Relaxed surfaces of Co4AlBe3 (Im-3m)

Miller indices refer to the conventional cell with roughly a = 5.4 Å. A slab's termination, or an adsorbate's site, needn't be the most stable one. Unless it was free, the lattice is the bulk crystal's, which may come from another functional.

A (100) slab (4 Al, 12 Be and 16 Co atoms), relaxed in r2SCAN with the first 16 atoms held:
32
Lattice="5.3 0 0 0 5.3 0 0 0 23.2949" pbc="T T F"
Be 0 0 9.66
Be 2.65 0 9.66
Be 0 2.65 9.66
Al 2.65 2.65 9.66
Co 1.325 1.325 10.985
Co 3.975 1.325 10.985
Co 1.325 3.975 10.985
Co 3.975 3.975 10.985
Al 0 0 12.31
Be 2.65 0 12.31
Be 0 2.65 12.31
Be 2.65 2.65 12.31
Co 1.325 1.325 13.635
Co 3.975 1.325 13.635
Co 1.325 3.975 13.635
Co 3.975 3.975 13.635
Al 0 0 6.945
Be 2.65 2.65 7.247
Be 2.65 0 7.273
Be 0 2.65 7.273
Co 1.311 1.311 8.302
Co 3.989 1.311 8.302
Co 1.311 3.989 8.302
Co 3.989 3.989 8.302
Be 0 0 14.754
Be 2.65 0 14.868
Be 0 2.65 14.868
Al 2.65 2.65 15.118
Co 1.158 1.158 16.179
Co 4.142 1.158 16.179
Co 1.158 4.142 16.179
Co 4.142 4.142 16.179

A (110) slab (3 Al, 9 Be and 12 Co atoms), relaxed in r2SCAN with the first 8 atoms held:
24
Lattice="4.5899 0 0 -1.53 4.3274 0 0 0 23.3891" pbc="T T F"
Al 0 0 10.758
Co 2.295 0 10.758
Co -0.765 2.164 10.758
Be 1.53 2.164 10.758
Co 0.765 1.082 12.631
Be 3.06 1.082 12.631
Be 0 3.246 12.631
Co 2.295 3.246 12.631
Al 1.53 2.164 6.745
Be 0 0 7.126
Co 2.295 0 7.149
Co -0.765 2.164 7.149
Co 0.795 1.124 8.858
Co 2.265 3.203 8.858
Be 3.088 1.062 8.957
Be -0.028 3.265 8.957
Be 0 0 14.474
Co 2.295 0 14.486
Co -0.765 2.164 14.486
Al 1.53 2.164 14.534
Be 3.024 1.107 16.254
Be 0.036 3.22 16.254
Co 0.713 1.008 16.364
Co 2.347 3.32 16.364

A (310) slab (7 Al, 21 Be and 28 Co atoms), relaxed in r2SCAN with the first 24 atoms held:
56
Lattice="5.3 0 0 -2.65 8.38 0 0 0 24.914" pbc="T T F"
Co 1.325 1.676 10.362
Co 3.975 1.676 10.362
Be 0 5.866 10.362
Be 2.65 5.866 10.362
Be 0 0 11.2
Al 2.65 0 11.2
Co -1.325 4.19 11.2
Co 1.325 4.19 11.2
Be 0 2.514 12.038
Be 2.65 2.514 12.038
Co -1.325 6.704 12.038
Co 1.325 6.704 12.038
Co 1.325 0.838 12.876
Co 3.975 0.838 12.876
Be 0 5.028 12.876
Al 2.65 5.028 12.876
Co 1.325 3.352 13.714
Co 3.975 3.352 13.714
Be 0 7.542 13.714
Be 2.65 7.542 13.714
Al 0 1.676 14.552
Be 2.65 1.676 14.552
Co -1.325 5.866 14.552
Co 1.325 5.866 14.552
Co 1.473 0.217 7.182
Co 3.827 0.217 7.182
Be 0 4.043 7.266
Be 2.65 4.053 7.311
Al 2.65 6.738 7.576
Co 1.392 2.385 7.844
Co 3.908 2.385 7.844
Be 0 6.719 7.944
Co -1.339 5.072 8.644
Co 1.339 5.072 8.644
Be 0 0.805 8.801
Be 2.65 0.792 8.883
Al 0 3.349 9.489
Be 2.65 3.361 9.527
Co -1.363 7.498 9.491
Co 1.363 7.498 9.491
Co 1.34 0.009 15.369
Co 3.96 0.009 15.369
Be 0 4.206 15.423
Be 2.65 4.187 15.39
Be 2.65 6.75 16.072
Al 0 6.705 16.228
Co 1.346 2.506 16.281
Co 3.953 2.506 16.281
Be 0 0.849 16.921
Be 2.65 0.791 16.965
Co -1.412 5.103 17.085
Co 1.412 5.103 17.085
Be 0 3.538 17.6
Co -1.485 7.487 17.783
Co 1.485 7.487 17.783
Al 2.65 3.348 17.989

A (211) slab (5 Al, 15 Be and 20 Co atoms), relaxed in r2SCAN with the first 16 atoms held:
40
Lattice="4.5899 0 0 0 7.4953 0 0 0 23.7566" pbc="T T F"
Be 0 0 10.256
Co 2.295 0 10.256
Al 0 3.748 10.256
Co 2.295 3.748 10.256
Co 0.765 1.874 11.337
Be 3.06 1.874 11.337
Co 0.765 5.621 11.337
Be 3.06 5.621 11.337
Al 1.53 0 12.419
Co 3.825 0 12.419
Be 1.53 3.748 12.419
Co 3.825 3.748 12.419
Be 0 1.874 13.501
Co 2.295 1.874 13.501
Be 0 5.621 13.501
Co 2.295 5.621 13.501
Co 2.199 2.075 7.173
Co 2.199 5.42 7.173
Be 4.553 1.933 7.287
Be 4.553 5.562 7.287
Al 3.084 0 7.869
Co 0.795 0 8.065
Co 0.905 3.748 8.085
Be 3.252 3.748 8.193
Be 1.484 1.834 9.242
Co 3.78 1.828 9.217
Be 1.484 5.661 9.242
Co 3.78 5.668 9.217
Be 3.091 0 14.439
Co 0.763 3.748 14.538
Co 0.754 0 14.64
Al 3.064 3.748 14.6
Be 1.449 1.915 15.603
Be 1.449 5.58 15.603
Co 3.769 1.815 15.736
Co 3.769 5.681 15.736
Co 2.523 0 16.489
Be 0.005 3.748 16.501
Co 2.278 3.748 16.72
Al 0.264 0 16.972

A (100) slab (8 Al, 24 Be and 32 Co atoms), relaxed in r2SCAN:
64
Lattice="5.3 0 0 0 10.5999 0 0 0 24.6199" pbc="T T F"
Al 0 10.541 6.92
Be 2.65 0.029 7.334
Be 0 7.88 7.347
Be 2.65 7.865 7.301
Co 1.317 9.256 8.311
Co 3.982 9.256 8.311
Co 1.224 1.302 8.367
Co 4.076 1.302 8.367
Co 1.125 4.192 8.446
Co 4.175 4.192 8.446
Co 1.272 6.466 8.375
Co 4.028 6.466 8.375
Al 2.65 2.737 9.496
Al 2.65 7.885 9.644
Be 2.65 10.595 9.646
Be 0 7.911 9.679
Be 0 10.557 9.689
Be 0 2.689 9.757
Be 2.65 5.315 9.793
Be 0 5.375 9.886
Co 1.355 1.347 10.94
Co 3.944 1.347 10.94
Co 1.342 3.981 11.007
Co 3.958 3.981 11.007
Co 1.338 9.25 10.984
Co 3.962 9.25 10.984
Co 1.334 6.654 11.067
Co 3.966 6.654 11.067
Al 0 0.006 12.251
Be 2.65 0 12.27
Be 0 2.658 12.266
Be 2.65 2.665 12.28
Be 2.65 7.965 12.34
Al 0 5.306 12.369
Be 2.65 5.3 12.35
Be 0 7.958 12.353
Co 1.334 1.354 13.553
Co 3.966 1.354 13.553
Co 1.338 3.95 13.636
Co 3.962 3.95 13.636
Co 1.342 9.281 13.613
Co 3.958 9.281 13.613
Co 1.355 6.647 13.68
Co 3.944 6.647 13.68
Be 0 0.075 14.734
Be 2.65 0.015 14.826
Be 0 2.611 14.941
Be 0 5.257 14.931
Be 0 7.989 14.863
Al 2.65 2.585 14.976
Be 2.65 5.295 14.973
Al 2.65 8.037 15.124
Co 1.272 1.166 16.245
Co 4.028 1.166 16.245
Co 1.125 9.492 16.174
Co 4.175 9.492 16.174
Co 1.317 3.956 16.309
Co 3.982 3.956 16.309
Co 1.224 6.602 16.253
Co 4.076 6.602 16.253
Be 0 2.58 17.273
Be 2.65 2.565 17.319
Be 2.65 5.329 17.286
Al 0 5.241 17.7
